Relaxed crystal structures

BaLa4Cu4FeO13 (P4/m), relaxed in r2SCAN+U:
{"group": "P4/m", "cell": {"a": 8.61, "c": 3.923}, "sites": [["Ba", "1a", 0, 0, 0], ["La", "4j", 0.2123, 0.3744, 0], ["Cu", "4k", 0.0886, 0.6707, 0.5], ["Fe", "1d", 0.5, 0.5, 0.5], ["O", "1c", 0.5, 0.5, 0], ["O", "4j", 0.0874, 0.6568, 0], ["O", "4k", 0.1077, 0.2331, 0.5], ["O", "4k", 0.2766, 0.5559, 0.5]]}
